Relaxed structures from a DFT study of ring-C6 adsorbed on Mo(321)

They can include metastable forms and reference structures, such as a clean host or a free molecule. Learned potentials proposed many of the starting structures, and made any amorphous part.

A slab (C6Mo66), relaxed in rev-vdW-DF2 with the first 30 atoms held:
72
Lattice="9.9571 0 0 -1.9914 11.1768 0 0 0 22.5" pbc="T T F"
Mo 0 0 6
Mo 7.966 1.863 6
Mo 5.974 3.726 6
Mo 3.983 5.588 6
Mo 1.991 7.451 6
Mo 0 9.314 6
Mo 2.987 0.532 6.841
Mo 0.996 2.395 6.841
Mo 8.961 4.258 6.841
Mo 6.97 6.121 6.841
Mo 4.978 7.983 6.841
Mo 2.987 9.846 6.841
Mo 5.974 1.065 7.683
Mo 3.983 2.927 7.683
Mo 1.991 4.79 7.683
Mo 0 6.653 7.683
Mo 7.966 8.516 7.683
Mo 5.974 10.379 7.683
Mo 8.961 1.597 8.525
Mo 6.97 3.46 8.525
Mo 4.978 5.322 8.525
Mo 2.987 7.185 8.525
Mo 0.996 9.048 8.525
Mo -0.996 10.911 8.525
Mo 3.983 0.266 9.366
Mo 1.991 2.129 9.366
Mo 0 3.992 9.366
Mo 7.966 5.854 9.366
Mo 5.974 7.717 9.366
Mo 3.983 9.58 9.366
Mo 6.991 0.791 10.223
Mo 4.996 2.65 10.223
Mo 3.003 4.511 10.211
Mo 1.018 6.366 10.194
Mo -0.983 8.244 10.227
Mo 6.978 10.096 10.226
Mo 0.003 10.638 10.988
Mo 0.02 1.306 11.079
Mo 7.997 3.168 11.068
Mo 6.016 5.025 11.072
Mo 4.035 6.896 11.075
Mo 2.061 8.749 11.062
Mo 2.992 1.827 11.933
Mo 1.016 3.688 11.907
Mo -0.983 5.553 11.915
Mo 7.029 7.44 11.924
Mo 5.044 9.307 11.924
Mo 3.057 11.17 11.881
Mo 2.04 6.035 12.747
Mo 0.066 7.886 12.697
Mo 7.992 0.54 12.793
Mo 5.992 2.386 12.805
Mo 4.02 4.241 12.764
Mo 8.01 9.895 12.854
Mo 0.985 10.353 13.393
Mo 8.931 2.938 13.505
Mo 6.912 4.768 13.496
Mo 5.01 6.647 13.507
Mo 2.998 8.38 13.591
Mo 0.948 1.141 13.652
Mo -0.07 5.296 14.237
Mo 5.926 9.045 14.217
Mo 3.875 1.749 14.308
Mo 1.949 3.561 14.265
Mo 8.141 7.269 14.286
Mo 3.791 10.849 14.263
C 1.14 8.661 14.815
C -0.306 8.898 14.76
C -0.686 10.361 14.783
C 2.272 0.196 15.19
C 2.109 9.657 15.176
C 1.702 11.042 15.374

A slab (C6Mo66), relaxed in rev-vdW-DF2 with the first 30 atoms held:
72
Lattice="9.9571 0 0 -1.9914 11.1768 0 0 0 22.5" pbc="T T F"
Mo 0 0 6
Mo 7.966 1.863 6
Mo 5.974 3.726 6
Mo 3.983 5.588 6
Mo 1.991 7.451 6
Mo 0 9.314 6
Mo 2.987 0.532 6.841
Mo 0.996 2.395 6.841
Mo 8.961 4.258 6.841
Mo 6.97 6.121 6.841
Mo 4.978 7.983 6.841
Mo 2.987 9.846 6.841
Mo 5.974 1.065 7.683
Mo 3.983 2.927 7.683
Mo 1.991 4.79 7.683
Mo 0 6.653 7.683
Mo 7.966 8.516 7.683
Mo 5.974 10.379 7.683
Mo 8.961 1.597 8.525
Mo 6.97 3.46 8.525
Mo 4.978 5.322 8.525
Mo 2.987 7.185 8.525
Mo 0.996 9.048 8.525
Mo -0.996 10.911 8.525
Mo 3.983 0.266 9.366
Mo 1.991 2.129 9.366
Mo 0 3.992 9.366
Mo 7.966 5.854 9.366
Mo 5.974 7.717 9.366
Mo 3.983 9.58 9.366
Mo 6.964 0.794 10.221
Mo 5 2.672 10.233
Mo 3.009 4.519 10.236
Mo 1.016 6.378 10.22
Mo -0.976 8.23 10.215
Mo 6.982 10.104 10.181
Mo -0.023 1.328 10.956
Mo 0.078 10.6 11.038
Mo 7.984 3.176 11.085
Mo 6.012 5.038 11.091
Mo 4.029 6.879 11.087
Mo 2.047 8.749 11.078
Mo 5.036 0.017 11.895
Mo 3.057 1.865 11.877
Mo 1.011 3.696 11.916
Mo -0.976 5.54 11.93
Mo 6.999 7.449 11.945
Mo 5.02 9.307 11.903
Mo 8.023 9.802 12.681
Mo 7.979 0.524 12.763
Mo 6.006 2.426 12.805
Mo 3.996 4.218 12.846
Mo 2.031 6.063 12.804
Mo 0.077 7.892 12.766
Mo 1.018 1.073 13.265
Mo 6.96 4.831 13.528
Mo 4.962 6.635 13.505
Mo 3.012 8.515 13.511
Mo 8.914 2.896 13.622
Mo 1.011 10.276 13.577
Mo 3.84 1.478 14.254
Mo -0.025 5.238 14.254
Mo 7.964 7.308 14.254
Mo 5.89 9.145 14.309
Mo 3.873 10.898 14.255
Mo 1.798 3.336 14.386
C 7.063 10.958 14.687
C -0.664 10.135 14.823
C 9.526 1.161 14.922
C 7.923 9.717 14.898
C 1.871 0.262 15.159
C 0.995 1.433 15.353
